Relaxed point defects in PbSr2Ca3S6 (C2/m)

Each is one defect in a periodic cell, named by the atoms that it adds and removes. Nearby atoms may have rearranged, and its site needn't be the most stable one. Unless it was free, the lattice is the bulk crystal's, which may come from another functional.

One S vacancy (Ca12Pb4S23Sr8, charge +2), relaxed in r2SCAN+rVV10:
47
Lattice="-5.9479 -6.1808 6.7681 5.9479 -6.1808 -6.7681 8.3275 -6.1808 6.7681" pbc="T T T"
Ca 8.351 -8.224 -3.401
Ca 4.777 -6.16 -3.404
S 2.359 -10.276 -1.756
S 9.545 -10.247 -1.752
S 5.987 -8.244 -1.84
S 2.387 -6.182 -1.793
Sr 3.712 -8.235 -0.143
Pb 3.568 -12.358 0.009
Pb 10.701 -12.376 0.023
Sr 7.13 -10.302 -0.007
Sr 3.584 -4.116 -0.017
Sr -0.008 -2.067 0.038
S 8.315 -12.355 1.778
S 1.213 -12.286 1.763
S 4.703 -10.273 1.79
S 11.969 -10.261 1.792
S 8.31 -8.251 1.793
S 4.684 -6.22 1.774
S 1.208 -4.139 1.775
Ca 9.517 -14.403 3.369
Ca 5.951 -12.409 3.367
Ca 9.534 -10.334 3.361
Ca 5.924 -8.23 3.365
Ca -1.178 -4.146 3.363
Ca 2.479 -10.488 3.521
Ca -1.393 -8.198 3.513
Ca 2.48 -6.002 3.5
S 0.02 -10.239 4.877
S 3.536 -8.253 4.915
S 0.049 -6.213 4.891
S 7.147 -14.431 4.975
S 3.611 -12.408 5.035
S -3.648 -8.246 5.006
S 7.112 -6.229 4.951
S 7.193 -10.417 5.058
Sr 8.247 -16.593 6.635
Pb 8.296 -12.303 6.667
Sr 1.183 -8.248 6.748
Sr 4.782 -14.427 6.799
Pb 1.214 -12.376 6.792
Sr 4.753 -10.292 6.802
S -1.186 -8.25 8.546
S 5.961 -12.364 8.561
S 2.371 -10.309 8.552
S 5.952 -8.233 8.561
Ca 3.549 -12.36 10.14
Ca -0.006 -10.317 10.13

One S vacancy (Ca12Pb4S23Sr8, charge -2, atomic moments summing to 0.8 μB), relaxed in r2SCAN+rVV10:
47
Lattice="-5.9479 -6.1808 6.7681 5.9479 -6.1808 -6.7681 8.3275 -6.1808 6.7681" pbc="T T T"
Ca 8.333 -8.162 -3.435
Ca 4.747 -6.133 -3.436
S 2.384 -10.308 -1.89
S 5.987 -8.216 -1.863
S 2.456 -6.152 -1.907
S 9.536 -10.201 -1.759
Sr 3.63 -8.23 -0.189
Pb 3.541 -12.298 -0.004
Pb 10.712 -12.332 0
Sr 7.138 -10.233 -0.012
Sr 3.456 -4.157 -0.025
Pb 0.962 -7.833 1.496
S 1.14 -12.315 1.735
S 8.306 -12.334 1.738
S 4.733 -10.271 1.736
S 11.891 -10.256 1.75
S 8.331 -8.209 1.735
S 4.727 -6.171 1.743
S 1.229 -3.989 1.84
Ca 2.345 -10.272 3.333
Ca 5.915 -8.229 3.337
Ca -1.163 -4.173 3.284
Ca 9.485 -14.348 3.418
Ca 5.972 -12.344 3.389
Ca 9.479 -10.333 3.398
Ca -1.354 -8.121 3.476
Ca 2.39 -5.992 3.473
S 7.074 -14.477 4.838
S 3.559 -12.301 4.935
S -0.039 -10.242 4.942
S 7.082 -10.234 4.879
S 3.532 -8.2 4.949
S 7.098 -6.217 4.903
S -3.663 -8.236 4.987
S -0.037 -6.104 5.058
Sr 8.265 -16.53 6.586
Sr 4.867 -14.329 6.744
Pb 1.174 -12.319 6.738
Sr 4.809 -10.294 6.732
Sr 1.166 -8.223 6.73
Sr 8.286 -8.316 6.751
S 2.37 -10.268 8.497
S -1.205 -8.217 8.492
S 5.928 -8.221 8.529
S 5.842 -12.32 8.585
Ca 3.544 -12.343 10.099
Ca -0.019 -10.288 10.086

One S vacancy (Ca12Pb4S23Sr8, charge +1, atomic moments summing to 0.3 μB), loosely relaxed in r2SCAN+rVV10:
47
Lattice="-5.9479 -6.1808 6.7681 5.9479 -6.1808 -6.7681 8.3275 -6.1808 6.7681" pbc="T T T"
Ca 8.339 -8.223 -3.395
Ca 4.767 -6.173 -3.402
S 2.373 -10.29 -1.784
S 9.524 -10.284 -1.781
S 5.949 -8.249 -1.805
S 2.39 -6.175 -1.8
Sr 3.603 -8.231 -0.06
Pb 3.572 -12.359 0.004
Sr 7.133 -10.307 -0.001
Pb 0.048 -6.263 0.034
Sr 3.579 -4.124 -0.009
S 8.32 -12.362 1.775
S 1.201 -12.324 1.768
S 4.723 -10.282 1.784
S 11.93 -10.281 1.789
S 8.32 -8.248 1.778
S 4.723 -6.199 1.781
S 1.208 -4.122 1.784
Ca 9.515 -14.4 3.377
Ca 5.962 -12.38 3.379
Ca 2.434 -10.418 3.447
Ca 9.505 -10.331 3.376
Ca -1.298 -8.206 3.436
Ca 5.946 -8.233 3.381
Ca 2.43 -6.085 3.432
Ca -1.182 -4.144 3.364
S 0.009 -10.258 4.909
S 3.54 -8.254 4.927
S 0.03 -6.197 4.924
S 7.138 -14.432 4.97
S 3.589 -12.376 4.998
S 7.158 -10.351 5.008
S -3.596 -8.248 4.98
S 7.135 -6.185 4.976
Sr 8.306 -16.504 6.715
Sr 1.188 -8.24 6.75
Sr 4.773 -14.422 6.777
Pb 1.207 -12.37 6.787
Sr 4.775 -10.299 6.776
Sr 8.315 -8.258 6.777
Pb 4.76 -6.194 6.782
S 2.384 -10.297 8.543
S -1.183 -8.247 8.545
S 5.95 -12.364 8.561
S 5.949 -8.243 8.56
Ca 3.554 -12.36 10.136
Ca 0.004 -10.313 10.134

One S vacancy (Ca12Pb4S23Sr8, charge -1, atomic moments summing to 0.3 μB), relaxed in r2SCAN+rVV10:
47
Lattice="-5.9479 -6.1808 6.7681 5.9479 -6.1808 -6.7681 8.3275 -6.1808 6.7681" pbc="T T T"
Ca 8.327 -8.234 -3.377
Ca 4.759 -6.196 -3.391
S 2.368 -10.292 -1.787
S 9.524 -10.308 -1.778
S 5.92 -8.247 -1.773
S 2.417 -6.181 -1.826
Pb 3.553 -12.348 0.014
Sr 0.026 -10.26 0.038
Sr 7.123 -10.292 -0.008
Sr 3.489 -8.233 0.026
Pb 7.134 -6.178 -0.006
Sr 3.557 -4.118 -0.017
Pb 0.173 -6.291 0.202
S 8.341 -8.224 1.743
S 1.176 -12.415 1.771
S 8.325 -12.37 1.76
S 4.745 -10.311 1.75
S 11.904 -10.3 1.787
S 4.723 -6.158 1.773
S 1.237 -4.086 1.854
Ca 5.925 -8.166 3.332
Ca 9.518 -14.399 3.388
Ca 5.98 -12.341 3.399
Ca 2.404 -10.391 3.392
Ca 9.47 -10.334 3.405
Ca -1.215 -8.226 3.381
Ca 2.374 -6.158 3.369
Ca -1.187 -4.148 3.385
S 7.022 -10.144 4.781
S 0 -10.291 4.945
S 3.536 -8.245 4.944
S 7.15 -14.439 4.968
S 3.585 -12.386 4.987
S -3.583 -8.266 4.964
S 0.019 -6.203 4.958
S 7.164 -6.158 4.989
Sr 4.843 -10.328 6.732
Sr 8.312 -8.337 6.734
Sr 4.803 -14.426 6.766
Sr 1.191 -8.259 6.753
Pb 4.781 -6.192 6.75
S 2.405 -10.302 8.534
S 5.923 -12.383 8.611
S 5.96 -8.267 8.554
S -1.177 -8.245 8.559
Ca 3.568 -12.366 10.155
Ca 0.023 -10.301 10.162

One S vacancy (Ca12Pb4S23Sr8, charge -3, atomic moments summing to 0.4 μB), relaxed in r2SCAN+rVV10:
47
Lattice="-5.9479 -6.1808 6.7681 5.9479 -6.1808 -6.7681 8.3275 -6.1808 6.7681" pbc="T T T"
Ca 8.333 -8.151 -3.432
Ca 4.744 -6.136 -3.44
S 2.377 -10.295 -1.884
S 5.987 -8.209 -1.858
S 2.452 -6.153 -1.931
S 9.545 -10.197 -1.772
Sr 3.621 -8.195 -0.147
Pb 3.542 -12.278 -0.014
Pb 10.697 -12.334 -0.002
Sr 7.146 -10.234 -0.03
Sr 3.424 -4.185 -0.014
Pb 1.045 -7.938 1.607
S 1.13 -12.346 1.734
S 8.292 -12.347 1.729
S 4.768 -10.279 1.733
S 11.807 -10.307 1.738
S 8.338 -8.221 1.743
S 4.828 -6.13 1.744
S 1.214 -3.958 1.848
Ca 2.309 -10.24 3.29
Ca 5.922 -8.224 3.339
Ca -1.169 -4.175 3.286
Ca 9.488 -14.349 3.417
Ca 5.967 -12.338 3.378
Ca 9.469 -10.339 3.392
Ca -1.346 -8.159 3.419
Ca 2.417 -6.007 3.414
S 7.085 -14.456 4.841
S 3.576 -12.295 4.915
S 7.079 -10.232 4.883
S 7.103 -6.206 4.915
S -0.061 -10.284 4.985
S -3.664 -8.246 4.983
S 3.541 -8.208 4.951
S -0.046 -6.103 5.05
Sr 8.25 -16.493 6.647
Sr 4.874 -14.323 6.746
Pb 1.171 -12.302 6.743
Sr 4.801 -10.292 6.723
Sr 1.155 -8.225 6.703
Sr 8.287 -8.303 6.75
S 2.379 -10.243 8.498
S -1.207 -8.219 8.483
S 5.927 -8.227 8.525
S 5.81 -12.303 8.587
Ca 3.537 -12.336 10.113
Ca 0.001 -10.27 10.094

One Sr vacancy (Ca12Pb4S24Sr7, charge -2), relaxed in r2SCAN+rVV10:
47
Lattice="-5.9479 -6.1808 6.7681 5.9479 -6.1808 -6.7681 8.3275 -6.1808 6.7681" pbc="T T T"
Ca 8.345 -8.213 -3.387
Ca 4.782 -6.148 -3.433
S 2.444 -10.31 -1.864
S 9.522 -10.29 -1.788
S 5.94 -8.241 -1.772
S 2.392 -6.192 -1.79
Pb 3.438 -12.295 -0.018
Pb 10.837 -12.294 0.01
Sr 7.14 -10.309 -0.007
Sr 3.476 -8.289 -0.01
Pb 0.003 -6.32 -0.003
Pb 7.14 -6.205 -0.003
Sr 3.559 -4.116 -0.001
S 1.222 -12.4 1.835
S 8.318 -12.36 1.782
S 4.757 -10.29 1.779
S 1.204 -8.188 1.833
S 8.338 -8.243 1.762
S 4.75 -6.177 1.758
S 1.202 -4.094 1.784
S 11.835 -10.312 1.852
Ca 2.343 -10.314 3.335
Ca -1.171 -8.252 3.328
Ca 9.499 -14.431 3.43
Ca 5.948 -12.369 3.383
Ca 9.501 -10.327 3.385
Ca 5.934 -8.211 3.381
Ca 2.384 -6.184 3.378
Ca -1.168 -4.147 3.376
S 7.128 -14.372 4.93
S 7.108 -6.22 4.926
S 3.581 -12.36 5.002
S -0.008 -10.286 4.978
S 7.127 -10.275 4.974
S 3.556 -8.263 4.979
S -3.578 -8.243 4.97
S 0.014 -6.184 4.976
Sr 4.855 -14.473 6.769
Sr 4.768 -10.293 6.759
Sr 1.193 -8.226 6.766
Sr 8.329 -8.154 6.762
S -1.176 -8.266 8.548
S 5.936 -12.369 8.55
S 2.392 -10.288 8.551
S 5.963 -8.243 8.559
Ca 3.546 -12.331 10.195
Ca 0.041 -10.314 10.195

One Sr vacancy (Ca12Pb4S24Sr7, charge -1, atomic moments summing to 0.7 μB), relaxed in r2SCAN+rVV10:
47
Lattice="-5.9479 -6.1808 6.7681 5.9479 -6.1808 -6.7681 8.3275 -6.1808 6.7681" pbc="T T T"
Ca 8.343 -8.209 -3.387
Ca 4.787 -6.156 -3.43
S 2.454 -10.336 -1.857
S 9.532 -10.299 -1.785
S 5.943 -8.237 -1.781
S 2.363 -6.185 -1.765
Pb 3.443 -12.299 -0.017
Pb 10.836 -12.3 0.011
Sr 7.139 -10.308 -0.005
Sr 3.487 -8.29 -0.012
Pb 7.139 -6.205 -0.003
Sr 3.572 -4.11 -0.002
S 1.231 -12.396 1.812
S 8.335 -12.365 1.767
S 4.747 -10.301 1.776
S 1.194 -8.153 1.821
S 8.336 -8.239 1.771
S 4.749 -6.177 1.759
S 1.187 -4.129 1.76
S 11.825 -10.333 1.85
Ca 2.34 -10.325 3.337
Ca -1.173 -8.25 3.335
Ca 9.505 -14.431 3.424
Ca 5.945 -12.354 3.373
Ca 9.493 -10.329 3.383
Ca 5.936 -8.209 3.378
Ca 2.386 -6.172 3.388
Ca -1.163 -4.147 3.375
S 7.138 -14.336 4.939
S 7.1 -6.218 4.946
S 3.581 -12.359 5.002
S -0.007 -10.292 4.968
S 7.144 -10.309 4.997
S -3.569 -8.227 4.971
S 3.559 -8.244 4.973
S -0.008 -6.183 4.992
Sr 4.845 -14.469 6.773
Pb 8.328 -12.506 6.765
Sr 4.761 -10.292 6.761
Sr 1.19 -8.228 6.764
Sr 8.327 -8.158 6.765
S 5.967 -12.365 8.526
S 2.391 -10.29 8.559
S -1.178 -8.244 8.555
S 5.954 -8.23 8.558
Ca 3.541 -12.337 10.187
Ca 0.044 -10.326 10.192

One Ca vacancy (Ca11Pb4S24Sr8, charge -2), relaxed in r2SCAN+rVV10:
47
Lattice="-5.9479 -6.1808 6.7681 5.9479 -6.1808 -6.7681 8.3275 -6.1808 6.7681" pbc="T T T"
Ca 8.287 -8.219 -3.401
S 2.356 -10.298 -1.772
S 9.53 -10.286 -1.809
S 5.992 -8.319 -1.755
S 2.252 -6.177 -1.701
Sr 3.598 -8.219 -0.066
Pb 7.047 -6.178 -0.144
Sr 3.602 -4.141 -0.064
Pb 3.545 -12.36 0.035
Sr 7.162 -10.322 -0.008
Pb 10.792 -12.36 0.135
Sr -0.032 -10.319 0.055
Sr -0.037 -2.041 0.054
S 1.313 -12.362 1.691
S 11.852 -10.224 1.745
S 8.331 -12.362 1.821
S 4.773 -10.282 1.79
S 8.311 -8.252 1.798
S 1.21 -8.242 1.763
S 4.757 -6.182 1.77
S 1.211 -4.116 1.763
Ca 9.556 -14.399 3.395
Ca 5.947 -12.361 3.378
Ca 2.339 -10.321 3.365
Ca 9.555 -10.321 3.389
Ca -1.191 -8.255 3.38
Ca 5.948 -8.226 3.382
Ca 2.401 -6.179 3.378
Ca -1.192 -4.106 3.376
S 3.564 -12.361 4.938
S 0.065 -6.179 4.918
S 7.121 -14.438 4.968
S 7.123 -10.286 4.966
S 0.045 -10.223 5.012
S 3.582 -8.255 4.96
S -3.592 -8.246 4.996
S 7.138 -6.178 4.99
Pb 8.35 -12.361 6.722
Sr 4.734 -14.404 6.767
Sr 4.738 -10.318 6.767
Sr 1.211 -8.219 6.759
S 5.901 -8.315 8.514
S 5.881 -12.363 8.605
S 2.365 -10.285 8.567
S -1.177 -8.257 8.559
Ca -0.002 -10.315 10.146
Ca 3.546 -12.361 10.15

One Pb vacancy (Ca12Pb3S24Sr8, charge -2), relaxed in r2SCAN+rVV10:
47
Lattice="-5.9479 -6.1808 6.7681 5.9479 -6.1808 -6.7681 8.3275 -6.1808 6.7681" pbc="T T T"
Ca 8.323 -8.243 -3.395
Ca 4.749 -6.184 -3.381
S 2.441 -6.185 -1.854
S 2.378 -10.289 -1.794
S 9.522 -10.301 -1.772
S 5.935 -8.256 -1.776
Sr 7.141 -10.3 -0.005
Sr 0.005 -10.223 -0.006
Sr 3.489 -8.202 -0.01
Pb 7.141 -6.185 -0.005
Sr 3.489 -4.168 -0.007
Sr 0.005 -2.145 -0.004
S 1.178 -12.365 1.77
S 8.321 -12.366 1.768
S 4.757 -10.303 1.76
S 11.902 -10.291 1.781
S 1.225 -8.301 1.848
S 8.344 -8.255 1.766
S 4.755 -6.187 1.785
S 1.222 -4.069 1.847
Ca -1.168 -8.192 3.33
Ca 2.343 -6.184 3.34
Ca -1.167 -4.18 3.332
Ca 9.498 -14.373 3.429
Ca 5.989 -12.364 3.421
Ca 9.499 -10.358 3.426
Ca 2.375 -10.308 3.375
Ca 5.956 -8.244 3.386
S 7.107 -14.484 4.911
S 7.111 -10.248 4.915
S 3.573 -12.368 4.97
S -0.012 -10.294 4.994
S -3.571 -8.261 4.973
S 3.572 -8.247 4.995
S 0.012 -6.187 4.991
S 7.153 -6.185 4.99
Sr 4.839 -14.379 6.766
Sr 4.837 -10.351 6.763
Sr 1.193 -8.252 6.765
Pb -2.394 -6.186 6.774
Pb 4.773 -6.185 6.75
S 2.396 -10.294 8.535
S -1.189 -8.247 8.531
S 5.89 -12.365 8.611
S 5.954 -8.261 8.553
Ca 3.582 -12.365 10.142
Ca 0.008 -10.31 10.151

One interstitial S atom (Ca12Pb4S25Sr8, charge -2), loosely relaxed in r2SCAN+rVV10:
49
Lattice="-5.9479 -6.1808 6.7681 5.9479 -6.1808 -6.7681 8.3275 -6.1808 6.7681" pbc="T T T"
Ca 8.329 -8.211 -3.438
Ca 4.804 -6.181 -3.394
S 2.387 -10.276 -1.793
S 9.465 -10.31 -1.797
S 5.97 -8.28 -1.837
S 2.499 -6.182 -1.821
Pb 10.691 -12.36 0.02
Sr 7.117 -10.322 0.002
Sr 3.613 -8.218 -0.02
Sr 3.615 -4.142 -0.02
Pb 0.023 -6.18 0.054
S 1.145 -12.362 1.714
S 4.728 -10.294 1.726
S 8.345 -12.363 1.778
S 11.925 -10.319 1.797
S 1.243 -8.276 1.768
S 1.244 -4.085 1.768
S 4.679 -6.18 1.872
S 8.115 -8.601 1.984
Ca 5.955 -12.361 3.337
Ca 2.379 -10.329 3.328
Ca 9.515 -14.352 3.417
Ca 9.515 -10.374 3.417
Ca 5.885 -8.266 3.413
Ca -1.136 -8.233 3.393
Ca 2.346 -6.182 3.387
Ca -1.137 -4.124 3.392
S 3.586 -12.359 4.603
S 0.021 -10.26 4.93
S 7.135 -14.387 5.02
S 7.136 -10.34 5.023
S -3.56 -8.27 4.977
S 3.516 -8.233 4.973
S 0.01 -6.176 5.006
S 7.093 -6.179 5.009
Sr 8.33 -16.463 6.745
Sr 4.782 -14.516 6.738
Sr 4.779 -10.209 6.737
Sr 8.328 -8.26 6.745
Pb 1.201 -12.357 6.822
Sr 1.163 -8.213 6.767
Pb -2.388 -6.181 6.768
S 3.583 -12.364 7.673
S -1.22 -8.247 8.495
S 6.367 -12.361 8.632
S 5.975 -8.222 8.563
S 2.164 -9.941 8.742
Ca 3.509 -12.366 10.219
Ca -0.063 -10.275 10.178

One interstitial S atom (Ca12Pb4S25Sr8, charge -1, atomic moments summing to 0.6 μB), loosely relaxed in r2SCAN+rVV10:
49
Lattice="-5.9479 -6.1808 6.7681 5.9479 -6.1808 -6.7681 8.3275 -6.1808 6.7681" pbc="T T T"
Ca 8.292 -8.205 -3.425
Ca 4.799 -6.179 -3.395
S 2.483 -6.181 -1.874
S 2.36 -10.273 -1.796
S 9.431 -10.329 -1.832
S 5.969 -8.229 -1.796
Pb 0.105 -6.179 -0.083
Pb 3.555 -12.361 0.002
Pb 10.637 -12.361 0.032
Sr 7.073 -10.327 -0.019
Sr 3.605 -8.217 -0.028
Sr 3.604 -4.143 -0.03
S 1.143 -12.361 1.719
S 8.288 -12.361 1.789
S 4.702 -10.314 1.757
S 11.888 -10.305 1.782
S 1.232 -8.278 1.754
S 4.732 -6.179 1.793
S 1.234 -4.084 1.754
S 8.11 -8.467 1.877
Ca 2.344 -10.337 3.345
Ca 2.334 -6.182 3.335
Ca 9.492 -14.387 3.377
Ca 5.923 -12.362 3.356
Ca 9.491 -10.334 3.375
Ca -1.142 -8.28 3.411
Ca 5.857 -8.241 3.373
Ca -1.14 -4.078 3.411
S 3.555 -12.363 4.779
S 3.484 -8.216 4.939
S 7.119 -14.417 4.975
S 0.02 -10.31 4.97
S 7.118 -10.305 4.974
S -3.589 -8.267 4.971
S -0.014 -6.181 4.981
S 6.999 -6.18 5.058
Sr 4.754 -14.57 6.659
Sr 4.755 -10.158 6.663
Sr 8.306 -16.449 6.769
Sr 8.306 -8.274 6.769
Sr 1.125 -8.216 6.75
Pb 1.456 -12.361 6.92
S 4.173 -12.366 8.03
S -1.246 -8.228 8.525
S 6.535 -12.357 8.588
S 2.165 -10.073 8.646
S 5.94 -8.235 8.551
Ca -0.089 -10.299 10.14
Ca 3.379 -12.359 10.425

One interstitial Sr atom (Ca12Pb4S24Sr9, charge +2), loosely relaxed in r2SCAN+rVV10:
49
Lattice="-5.9479 -6.1808 6.7681 5.9479 -6.1808 -6.7681 8.3275 -6.1808 6.7681" pbc="T T T"
Ca 8.321 -8.263 -3.49
Ca 4.686 -6.182 -3.508
S 5.938 -8.237 -1.894
S 2.454 -10.239 -1.726
S 9.426 -10.241 -1.742
S 2.459 -6.181 -1.741
Sr 0.008 -10.291 -0.003
Sr 7.121 -10.316 0.026
Sr 3.585 -8.213 0.045
Pb 0.051 -6.181 0.033
Sr 3.586 -4.15 0.044
Sr 0.007 -2.072 -0.003
Pb 3.579 -12.362 0.052
Pb 10.654 -12.362 0.059
S 1.167 -12.361 1.778
S 8.352 -12.363 1.794
S 4.772 -10.302 1.798
S 11.89 -10.295 1.76
S 1.184 -8.245 1.786
S 1.184 -4.116 1.787
S 8.453 -8.485 1.883
S 4.521 -6.181 1.92
Sr 7.171 -6.18 2.162
Ca 2.375 -10.278 3.276
Ca -1.176 -4.136 3.35
Ca 6.009 -12.363 3.37
Ca -1.172 -8.226 3.351
Ca 9.573 -14.329 3.461
Ca 9.572 -10.395 3.461
Ca 2.27 -6.182 3.465
Ca 5.774 -8.494 3.605
S 3.566 -12.362 4.861
S -0.008 -10.308 4.874
S 7.128 -14.366 5.045
S 7.129 -10.36 5.044
S -3.493 -8.304 5.042
S 3.478 -8.303 5.026
S -0.055 -6.18 5.011
S 7.176 -6.182 4.952
Pb 1.189 -12.362 5.957
Sr 4.731 -14.401 6.814
Sr 4.734 -10.321 6.815
Sr 1.172 -8.227 6.793
S 5.943 -8.247 8.528
S 5.967 -12.363 8.566
S 2.506 -10.056 8.649
S -1.177 -8.242 8.567
Ca 3.921 -12.361 10.394
Ca -0.176 -10.05 10.373

One interstitial Sr atom (Ca12Pb4S24Sr9, charge +1, atomic moments summing to 0.5 μB), relaxed in r2SCAN+rVV10:
49
Lattice="-5.9479 -6.1808 6.7681 5.9479 -6.1808 -6.7681 8.3275 -6.1808 6.7681" pbc="T T T"
Ca 8.318 -8.241 -3.452
Ca 4.719 -6.182 -3.462
S 5.817 -8.417 -1.852
S 2.423 -10.268 -1.703
S 9.429 -10.24 -1.728
S 2.462 -6.181 -1.711
Sr 7.118 -10.302 0.049
Pb 0.036 -6.182 0.048
Pb 3.592 -12.361 0.05
Pb 10.661 -12.362 0.055
Sr 3.586 -8.226 0.074
Sr 3.586 -4.136 0.073
S 1.173 -12.361 1.754
S 8.393 -12.361 1.795
S 4.778 -10.292 1.829
S 11.896 -10.315 1.773
S 1.172 -8.261 1.802
Sr 7.143 -6.179 1.808
S 1.173 -4.104 1.801
S 8.47 -8.489 1.94
S 4.483 -6.179 1.982
Ca 2.373 -10.302 3.318
Ca 6.064 -12.362 3.37
Ca -1.21 -8.19 3.355
Ca -1.21 -4.173 3.353
Ca 9.595 -14.33 3.486
Ca 9.594 -10.394 3.487
Ca 2.247 -6.182 3.487
Ca 5.806 -8.435 3.605
S 7.166 -6.182 4.841
S 3.818 -12.361 4.898
S -0.125 -10.13 4.918
S 3.482 -8.303 5.041
S -0.05 -6.182 5.033
S 7.16 -14.388 5.051
S 7.161 -10.336 5.051
S -3.525 -8.274 5.065
Pb 1.201 -12.367 5.567
Sr 8.319 -16.485 6.768
Sr 4.741 -14.41 6.82
Sr 4.741 -10.313 6.819
Sr 1.171 -8.24 6.819
Sr 8.319 -8.239 6.769
S 5.949 -8.227 8.54
S 5.929 -12.361 8.568
S -1.171 -8.25 8.596
S 2.524 -10.052 8.708
Ca 3.825 -12.361 10.371
Ca -0.143 -10.107 10.373

One interstitial Ca atom (Ca13Pb4S24Sr8, charge +2), loosely relaxed in r2SCAN+rVV10:
49
Lattice="-5.9479 -6.1808 6.7681 5.9479 -6.1808 -6.7681 8.3275 -6.1808 6.7681" pbc="T T T"
Ca 8.305 -8.273 -3.5
Ca 4.681 -6.199 -3.507
S 5.933 -8.248 -1.892
S 2.437 -10.261 -1.751
S 9.424 -10.26 -1.754
S 2.432 -6.199 -1.765
Pb 10.637 -12.38 0.032
Sr 7.11 -10.326 0.015
Sr 3.574 -8.237 0.027
Pb 0.033 -6.203 0.014
Sr 3.579 -4.165 0.028
S 1.146 -12.382 1.748
S 11.876 -10.314 1.744
S 8.344 -12.383 1.773
S 4.754 -10.33 1.784
S 1.181 -8.26 1.77
S 1.182 -4.14 1.771
S 8.395 -8.413 1.876
S 4.598 -6.203 1.903
Ca 7.151 -6.2 2.169
Ca 2.354 -10.307 3.267
Ca -1.178 -8.245 3.34
Ca -1.183 -4.159 3.336
Ca 9.548 -14.37 3.433
Ca 5.987 -12.383 3.352
Ca 9.546 -10.393 3.429
Ca 2.29 -6.201 3.442
Ca 5.766 -8.501 3.571
S 3.543 -12.379 4.864
S -0.014 -10.337 4.878
S 7.167 -6.2 4.867
S 7.112 -14.386 5.021
S 7.11 -10.381 5.021
S -3.51 -8.323 5.017
S 3.471 -8.324 5.016
S -0.047 -6.198 4.993
Pb 1.175 -12.38 6.036
Sr 8.321 -16.486 6.74
Sr 8.319 -8.277 6.739
Sr 4.719 -14.417 6.804
Sr 4.722 -10.345 6.808
Sr 1.155 -8.253 6.781
Pb -2.38 -6.203 6.792
S 5.966 -12.384 8.549
S 5.929 -8.267 8.515
S 2.445 -10.164 8.642
S -1.195 -8.253 8.552
Ca 3.891 -12.384 10.344
Ca -0.178 -10.08 10.335

One interstitial Ca atom (Ca13Pb4S24Sr8, charge +1, atomic moments summing to 0.5 μB), loosely relaxed in r2SCAN+rVV10:
49
Lattice="-5.9479 -6.1808 6.7681 5.9479 -6.1808 -6.7681 8.3275 -6.1808 6.7681" pbc="T T T"
Ca 8.294 -8.239 -3.45
Ca 4.715 -6.202 -3.463
S 5.816 -8.417 -1.866
S 2.409 -10.285 -1.733
S 9.421 -10.258 -1.742
S 2.436 -6.201 -1.741
Pb 3.579 -12.381 0.029
Pb 10.652 -12.381 0.031
Sr 7.097 -10.313 0.03
Sr 3.581 -8.244 0.05
Pb 0.031 -6.2 0.027
Sr 3.581 -4.158 0.05
S 1.152 -12.38 1.738
S 8.373 -12.381 1.769
S 4.753 -10.321 1.811
S 11.88 -10.327 1.757
S 1.176 -8.28 1.784
S 1.176 -4.123 1.783
S 8.408 -8.432 1.914
Ca 7.133 -6.199 1.869
S 4.561 -6.199 1.953
Ca 2.347 -10.343 3.321
Ca -1.208 -8.213 3.343
Ca -1.207 -4.189 3.341
Ca 6.036 -12.382 3.355
Ca 9.566 -14.369 3.45
Ca 9.566 -10.393 3.45
Ca 2.27 -6.201 3.456
Ca 5.795 -8.453 3.57
S 7.156 -6.202 4.79
S 3.783 -12.381 4.89
S -0.128 -10.168 4.904
S 7.145 -14.408 5.028
S 7.146 -10.356 5.027
S -3.538 -8.298 5.036
S 3.473 -8.322 5.027
S -0.043 -6.202 5.009
Pb 1.185 -12.384 5.686
Sr 8.306 -16.504 6.745
Sr 8.307 -8.259 6.747
Sr 4.727 -14.418 6.807
Sr 4.727 -10.344 6.806
Sr 1.15 -8.269 6.798
S 5.932 -8.255 8.524
S 5.934 -12.381 8.557
S -1.194 -8.261 8.579
S 2.462 -10.149 8.682
Ca 3.809 -12.382 10.334
Ca -0.152 -10.129 10.337

One interstitial Pb atom (Ca12Pb5S24Sr8, charge +4), relaxed in r2SCAN+rVV10:
49
Lattice="-5.9479 -6.1808 6.7681 5.9479 -6.1808 -6.7681 8.3275 -6.1808 6.7681" pbc="T T T"
Ca 8.353 -8.27 -3.517
Ca 4.69 -6.181 -3.529
S 5.969 -8.221 -1.882
S 2.474 -10.234 -1.741
S 9.447 -10.246 -1.734
S 2.497 -6.181 -1.724
Sr 0.035 -10.253 -0.006
Sr 7.109 -10.337 -0.02
Sr 3.607 -8.254 0.024
Pb 0.08 -6.181 0.036
Sr 3.606 -4.108 0.024
Sr 0.033 -2.108 -0.007
Pb 3.589 -12.361 0.054
Pb 10.642 -12.359 0.055
S 1.161 -12.361 1.753
S 8.416 -12.362 1.763
S 4.807 -10.309 1.794
S 11.882 -10.279 1.755
S 1.249 -8.214 1.789
S 1.248 -4.146 1.787
S 8.4 -8.366 1.89
S 4.73 -6.18 1.942
Pb 7.229 -6.183 2.031
Ca 6.052 -12.362 3.34
Ca 2.404 -10.271 3.252
Ca -1.159 -8.208 3.314
Ca -1.158 -4.152 3.313
Ca 9.617 -14.327 3.504
Ca 9.616 -10.397 3.504
Ca 2.301 -6.18 3.497
Ca 5.786 -8.509 3.606
S 7.226 -6.181 4.706
S 3.581 -12.361 4.872
S 0.02 -10.32 4.886
S 7.167 -14.357 5.01
S 7.167 -10.367 5.011
S -3.473 -8.308 5.027
S 3.499 -8.296 5.035
S -0.038 -6.18 4.984
Pb 1.213 -12.361 5.905
Sr 1.161 -8.205 6.748
Sr 4.802 -14.404 6.777
Sr 4.801 -10.317 6.778
S 5.973 -12.361 8.53
S 5.934 -8.261 8.523
S -1.14 -8.233 8.562
S 2.449 -10.178 8.66
Ca 3.993 -12.361 10.395
Ca -0.161 -10.034 10.373
